Relaxed structures: Fm-3m Co(100) on P42/mnm SnO2(100)

8 cells of Co(100) on 3 of SnO2(100), with [011] along [010]; the film is strained by −2.9% and −4.1% in the plane and +3.9% along its normal. The learned potential PET-MAD placed the film on the substrate, for up to three pairs of terminations. DFT then relaxed up to 6 Å on each side of the interface, with the rest of the substrate held and the rest of the film rigid, and the same atoms of each slab alone.

The interface (Co56O48Sn24), relaxed in r2SCAN+rVV10:
128
Lattice="0 4.7519 0 -9.6145 0 0 0 0 44.8" pbc="T T F"
O -6.41 1.725 6.939
O -3.206 1.725 6.939
O -0.001 1.725 6.939
Sn -8.013 2.321 7.973
Sn -4.808 2.321 7.973
Sn -1.603 2.321 7.973
O -6.41 3.425 8.832
O -3.205 3.425 8.832
O 0 3.425 8.832
O -8.013 0.973 9.49
O -4.809 0.973 9.49
O -1.604 0.973 9.49
Sn -6.411 0.005 10.375
Sn -3.206 0.005 10.375
Sn -0.001 0.005 10.375
O -8.013 3.822 11.282
O -4.809 3.822 11.282
O -1.604 3.822 11.282
O -6.41 1.451 11.834
O -3.205 1.451 11.834
O 0 1.451 11.834
Sn -8.012 2.376 12.747
Sn -4.807 2.376 12.747
Sn -1.602 2.376 12.747
O -6.41 3.3 13.67
O -3.205 3.3 13.67
O 0 3.3 13.67
O -8.012 0.923 14.199
O -4.807 0.923 14.199
O -1.602 0.923 14.199
Sn -6.41 0 15.123
Sn -3.205 0 15.123
Sn 0 0 15.123
O -8.012 3.828 16.046
O -4.807 3.828 16.046
O -1.602 3.828 16.046
O -6.41 1.452 16.575
O -3.205 1.452 16.575
O 0 1.452 16.575
Sn -8.012 2.376 17.499
Sn -4.807 2.376 17.499
Sn -1.602 2.376 17.499
O -6.41 3.3 18.422
O -3.205 3.3 18.422
O 0 3.3 18.422
O -8.012 0.923 18.951
O -4.807 0.923 18.951
O -1.602 0.923 18.951
Sn -6.41 0 19.875
Sn -3.205 0 19.875
Sn 0 0 19.875
O -8.022 3.831 20.791
O -4.798 3.83 20.79
O -1.602 3.838 20.809
O -6.41 1.429 21.338
O -9.613 1.468 21.321
O -3.206 1.469 21.32
Sn -8.023 2.377 22.234
Sn -4.797 2.377 22.234
Sn -1.603 2.393 22.266
O -6.41 3.327 23.06
O -3.205 3.285 23.237
O 0 3.285 23.236
O -1.603 0.863 23.614
O -8.001 0.937 23.725
O -4.819 0.937 23.725
Sn -6.41 4.705 24.546
Sn -9.603 0.046 24.674
Sn -3.217 0.045 24.674
O -7.837 3.558 25.469
O -4.982 3.558 25.468
O -1.605 2.749 26.174
Co -7.706 2.3 26.936
Co -5.114 2.301 26.936
Co -2.846 1.55 27.106
Co -0.361 1.554 27.107
Co -7.65 4.716 27.113
Co -5.167 4.716 27.114
Co -2.797 3.992 27.196
Co -0.401 3.996 27.2
Co -6.409 1.334 28.805
Co -6.409 3.658 28.881
Co -1.603 0.508 28.955
Co -8.762 0.693 29.027
Co -4.057 0.693 29.029
Co -8.764 3.046 28.974
Co -4.053 3.046 28.973
Co -1.602 2.872 29.071
Co -2.815 1.822 30.846
Co -0.389 1.822 30.847
Co -7.597 1.969 30.846
Co -5.221 1.969 30.846
Co -2.808 4.202 30.814
Co -0.396 4.202 30.814
Co -7.603 4.341 30.851
Co -5.215 4.341 30.852
Co -8.813 0.711 32.646
Co -6.409 0.711 32.646
Co -4.006 0.711 32.646
Co -1.602 0.711 32.646
Co -8.813 3.087 32.646
Co -6.409 3.087 32.646
Co -4.006 3.087 32.646
Co -1.602 3.087 32.646
Co -7.611 1.899 34.465
Co -5.207 1.899 34.465
Co -2.804 1.899 34.465
Co -0.4 1.899 34.465
Co -7.611 4.275 34.465
Co -5.207 4.275 34.465
Co -2.804 4.275 34.465
Co -0.4 4.275 34.465
Co -8.813 0.711 36.283
Co -6.409 0.711 36.283
Co -4.006 0.711 36.283
Co -1.602 0.711 36.283
Co -8.813 3.087 36.283
Co -6.409 3.087 36.283
Co -4.006 3.087 36.283
Co -1.602 3.087 36.283
Co -7.611 1.899 38.102
Co -5.207 1.899 38.102
Co -2.804 1.899 38.102
Co -0.4 1.899 38.102
Co -7.611 4.275 38.102
Co -5.207 4.275 38.102
Co -2.804 4.275 38.102
Co -0.4 4.275 38.102

The strained slab of Fm-3m Co(100) alone (Co56), relaxed in r2SCAN+rVV10:
56
Lattice="0 4.7519 0 -9.6145 0 0 0 0 24" pbc="T T F"
Co -7.612 2.206 6.589
Co -5.208 2.206 6.589
Co -2.805 2.206 6.589
Co -0.401 2.206 6.589
Co -7.612 4.582 6.589
Co -5.208 4.582 6.589
Co -2.805 4.582 6.589
Co -0.401 4.582 6.589
Co -8.814 1.018 8.358
Co -6.41 1.018 8.358
Co -4.006 1.018 8.358
Co -1.603 1.018 8.358
Co -8.814 3.394 8.358
Co -6.41 3.394 8.358
Co -4.006 3.394 8.358
Co -1.603 3.394 8.358
Co -7.612 2.206 10.188
Co -5.208 2.206 10.188
Co -2.805 2.206 10.188
Co -0.401 2.206 10.188
Co -7.612 4.582 10.188
Co -5.208 4.582 10.188
Co -2.805 4.582 10.188
Co -0.401 4.582 10.188
Co -8.814 1.018 12
Co -6.41 1.018 12
Co -4.006 1.018 12
Co -1.603 1.018 12
Co -8.814 3.394 12
Co -6.41 3.394 12
Co -4.006 3.394 12
Co -1.603 3.394 12
Co -7.612 2.206 13.819
Co -5.208 2.206 13.819
Co -2.805 2.206 13.819
Co -0.401 2.206 13.819
Co -7.612 4.582 13.819
Co -5.208 4.582 13.819
Co -2.805 4.582 13.819
Co -0.401 4.582 13.819
Co -8.814 1.018 15.637
Co -6.41 1.018 15.637
Co -4.006 1.018 15.637
Co -1.603 1.018 15.637
Co -8.814 3.394 15.637
Co -6.41 3.394 15.637
Co -4.006 3.394 15.637
Co -1.603 3.394 15.637
Co -7.612 2.206 17.456
Co -5.208 2.206 17.456
Co -2.805 2.206 17.456
Co -0.401 2.206 17.456
Co -7.612 4.582 17.456
Co -5.208 4.582 17.456
Co -2.805 4.582 17.456
Co -0.401 4.582 17.456
